Relaxed crystal structures

Hf3Te5 (R-3m), relaxed in r2SCAN+rVV10:
{"group": "R-3m", "cell": {"a": 4.025, "c": 50.138}, "sites": [["Hf", "3a", 0, 0, 0], ["Hf", "6c", 0, 0, 0.133], ["Te", "3b", 0, 0, 0.5], ["Te", "6c", 0, 0, 0.2341], ["Te", "6c", 0, 0, 0.3677]]}

Hf3Te5 (C2/m), relaxed in r2SCAN+rVV10:
{"group": "C2/m", "cell": {"a": 6.915, "b": 19.946, "c": 6.626, "beta": 89.82}, "sites": [["Hf", "2a", 0, 0, 0], ["Hf", "4g", 0, 0.2051, 0], ["Hf", "4g", 0, 0.3956, 0], ["Hf", "2c", 0, 0, 0.5], ["Te", "4i", 0.3455, 0, 0.2598], ["Te", "8j", 0.3281, 0.1992, 0.2656], ["Te", "8j", 0.3295, 0.396, 0.2634]]}

Hf3Te5 (C2/c), relaxed in r2SCAN+rVV10:
{"group": "C2/c", "cell": {"a": 6.931, "b": 19.93, "c": 13.26, "beta": 90.02}, "sites": [["Hf", "4a", 0, 0, 0], ["Hf", "8f", 0.0082, 0.1982, 0.0085], ["Hf", "8f", 0.0152, 0.4038, 0.0015], ["Hf", "4e", 0, 0.2007, 0.25], ["Te", "8f", 0.3299, -0.0013, 0.132], ["Te", "8f", 0.3493, 0.2009, 0.1327], ["Te", "8f", 0.3383, 0.3992, 0.131], ["Te", "8f", 0.3223, 0.5965, 0.1332], ["Te", "8f", 0.3282, 0.8044, 0.1284]]}

Hf3Te5 (C2/m), relaxed in r2SCAN+rVV10:
{"group": "C2/m", "cell": {"a": 14.989, "b": 3.97, "c": 15.548, "beta": 91.96}, "sites": [["Hf", "2a", 0, 0, 0], ["Hf", "4i", 0.8006, 0, 0.9109], ["Hf", "4i", 0.4017, 0, 0.6869], ["Hf", "2c", 0, 0, 0.5], ["Te", "4i", 0.8382, 0, 0.0941], ["Te", "4i", 0.4397, 0, 0.8768], ["Te", "4i", 0.2307, 0, 0.2785], ["Te", "4i", 0.0404, 0, 0.6822], ["Te", "4i", 0.6398, 0, 0.4899]]}

Hf3Te5 (C2/m), relaxed in r2SCAN+rVV10:
{"group": "C2/m", "cell": {"a": 22.984, "b": 3.995, "c": 13.818, "beta": 121.15}, "sites": [["Hf", "2a", 0, 0, 0], ["Hf", "2c", 0, 0, 0.5], ["Hf", "4i", 0.5048, 0, 0.2455], ["Hf", "4i", 0.6774, 0, 0.3987], ["Te", "4i", 0.2523, 0, 0.3608], ["Te", "4i", 0.0863, 0, 0.9061], ["Te", "4i", 0.5918, 0, 0.1518], ["Te", "4i", 0.0912, 0, 0.4166], ["Te", "4i", 0.5841, 0, 0.662]]}

Hf3Te5 (P-1), relaxed in r2SCAN+rVV10:
{"group": "P-1", "cell": {"a": 6.941, "b": 10.543, "c": 7.749, "alpha": 61.02, "beta": 90.24, "gamma": 70.74}, "sites": [["Hf", "1a", 0, 0, 0], ["Hf", "2i", 0.1025, 0.8036, 0.4835], ["Hf", "2i", 0.2848, 0.4017, 0.496], ["Hf", "1f", 0.5, 0, 0.5], ["Te", "2i", 0.7001, 0.9086, 0.232], ["Te", "2i", 0.5162, 0.3018, 0.2477], ["Te", "2i", 0.9095, 0.5021, 0.239], ["Te", "2i", 0.3286, 0.696, 0.233], ["Te", "2i", 0.1104, 0.1173, 0.2354]]}

Hf3Te5 (P-3), relaxed in r2SCAN+rVV10:
{"group": "P-3", "cell": {"a": 6.933, "c": 33.224}, "sites": [["Hf", "1a", 0, 0, 0], ["Hf", "2d", "1/3", "2/3", 0.1986], ["Hf", "2c", 0, 0, 0.0954], ["Hf", "2d", "1/3", "2/3", 0.1032], ["Hf", "2d", "1/3", "2/3", 0.9008], ["Hf", "2c", 0, 0, 0.3003], ["Hf", "2d", "1/3", "2/3", 0.295], ["Hf", "2d", "1/3", "2/3", 0.6996], ["Hf", "1b", 0, 0, 0.5], ["Hf", "2d", "1/3", "2/3", 0.5], ["Te", "6g", 0.3463, -0.0028, 0.0469], ["Te", "6g", 0.6823, 0.0135, 0.1516], ["Te", "6g", 0.3337, 0.0143, 0.2451], ["Te", "6g", 0.6619, -0.0049, 0.3498], ["Te", "6g", 0.3333, 0, 0.4479]]}

Hf3Te5 (P-1), relaxed in r2SCAN+rVV10:
{"group": "P-1", "cell": {"a": 7.998, "b": 17.414, "c": 7.744, "alpha": 86.49, "beta": 58.91, "gamma": 83.4}, "sites": [["Hf", "2i", 0.1984, 0.2002, 0.0021], ["Hf", "2i", 0.7297, 0.0003, 0.4999], ["Hf", "2i", 0.9553, 0.2049, 0.4868], ["Hf", "2i", 0.4437, 0.1935, 0.5153], ["Hf", "2i", 0.6585, 0.4047, 0.5004], ["Hf", "2i", 0.1391, 0.4031, 0.5016], ["Te", "2i", 0.927, 0.8692, 0.2337], ["Te", "2i", 0.4049, 0.869, 0.2337], ["Te", "2i", 0.1103, 0.0631, 0.2484], ["Te", "2i", 0.6174, 0.0683, 0.2304], ["Te", "2i", 0.8019, 0.2694, 0.2382], ["Te", "2i", 0.3252, 0.2692, 0.238], ["Te", "2i", 0.0199, 0.4671, 0.2302], ["Te", "2i", 0.5119, 0.465, 0.2409], ["Te", "2i", 0.7118, 0.6632, 0.2431], ["Te", "2i", 0.2151, 0.6667, 0.238]]}

Hf3Te5 (C2/m), relaxed in r2SCAN+rVV10:
{"group": "C2/m", "cell": {"a": 13.842, "b": 8.01, "c": 33.204, "beta": 89.76}, "sites": [["Hf", "4i", 0.2505, 0, 0.0997], ["Hf", "4i", 0.7514, 0, 0.2994], ["Hf", "4i", 0.2422, 0, 0.0025], ["Hf", "4g", 0, 0.2291, 0], ["Hf", "4i", 0.2584, 0, 0.1966], ["Hf", "4i", 0.7432, 0, 0.202], ["Hf", "8j", 0.0009, 0.2705, 0.1994], ["Hf", "4i", 0.7508, 0, 0.3966], ["Hf", "4i", 0.2443, 0, 0.4006], ["Hf", "8j", 0.0035, 0.2406, 0.4008], ["Te", "4i", 0.4207, 0, 0.0498], ["Te", "4i", 0.9147, 0, 0.054], ["Te", "8j", 0.164, 0.2609, 0.0528], ["Te", "4i", 0.08, 0, 0.1493], ["Te", "4i", 0.5864, 0, 0.1454], ["Te", "8j", 0.337, 0.2611, 0.1465], ["Te", "4i", 0.4153, 0, 0.2532], ["Te", "4i", 0.9217, 0, 0.2491], ["Te", "8j", 0.1649, 0.2389, 0.2521], ["Te", "4i", 0.084, 0, 0.3462], ["Te", "4i", 0.5782, 0, 0.3465], ["Te", "8j", 0.3375, 0.241, 0.3464], ["Te", "4i", 0.4169, 0, 0.4491], ["Te", "4i", 0.9145, 0, 0.4518], ["Te", "8j", 0.1681, 0.2537, 0.4516]]}

Hf3Te5 (P-1), relaxed in r2SCAN+rVV10:
{"group": "P-1", "cell": {"a": 7.981, "b": 17.452, "c": 7.733, "alpha": 61.95, "beta": 74.83, "gamma": 83.36}, "sites": [["Hf", "2i", 0.1988, 0.2, 0.0034], ["Hf", "2i", 0.1155, 0.0997, 0.4874], ["Hf", "2i", 0.5916, 0.0921, 0.5014], ["Hf", "2i", 0.2928, 0.3016, 0.5173], ["Hf", "2i", 0.8001, 0.3113, 0.4992], ["Hf", "1g", 0, 0.5, 0.5], ["Hf", "1h", 0.5, 0.5, 0.5], ["Te", "2i", 0.9944, 0.8204, 0.2386], ["Te", "2i", 0.477, 0.8205, 0.2419], ["Te", "2i", 0.1855, 0.0145, 0.2348], ["Te", "2i", 0.6908, 0.02, 0.2302], ["Te", "2i", 0.8753, 0.2187, 0.2527], ["Te", "2i", 0.3958, 0.2236, 0.2379], ["Te", "2i", 0.0905, 0.4192, 0.2389], ["Te", "2i", 0.5816, 0.4185, 0.2417], ["Te", "2i", 0.7912, 0.6139, 0.2251], ["Te", "2i", 0.2882, 0.6158, 0.2325]]}

Hf3Te5 (C2/m), no spin, relaxed in r2SCAN+rVV10:
{"group": "C2/m", "cell": {"a": 6.858, "b": 19.824, "c": 7.131, "beta": 108.69}, "sites": [["Hf", "2a", 0, 0, 0], ["Hf", "2d", 0, 0.5, 0.5], ["Hf", "4h", 0, 0.0994, 0.5], ["Hf", "4h", 0, 0.2987, 0.5], ["Te", "4i", 0.735, 0, 0.2376], ["Te", "8j", 0.7493, 0.1993, 0.2426], ["Te", "8j", 0.7494, 0.3968, 0.2371]]}

Hf3Te5 (P-1), relaxed in r2SCAN+rVV10:
{"group": "P-1", "cell": {"a": 7.732, "b": 10.576, "c": 12.465, "alpha": 65.07, "beta": 82.79, "gamma": 84.33}, "sites": [["Hf", "2i", 0.0341, 0.1996, 0.4511], ["Hf", "2i", 0.1587, 0.6129, 0.3381], ["Hf", "2i", 0.2497, 0.9896, 0.2499], ["Hf", "2i", 0.2986, 0.6978, 0.6999], ["Hf", "2i", 0.3631, 0.4065, 0.1537], ["Hf", "2i", 0.4465, 0.803, 0.0548], ["Te", "2i", 0.0444, 0.2506, 0.2016], ["Te", "2i", 0.0675, 0.1456, 0.6954], ["Te", "2i", 0.1355, 0.6532, 0.102], ["Te", "2i", 0.1639, 0.5382, 0.5938], ["Te", "2i", 0.2322, 0.0532, 0.0047], ["Te", "2i", 0.275, 0.9566, 0.4914], ["Te", "2i", 0.3215, 0.4437, 0.911], ["Te", "2i", 0.3598, 0.3478, 0.4028], ["Te", "2i", 0.4327, 0.8566, 0.8073], ["Te", "2i", 0.4754, 0.746, 0.2975]]}
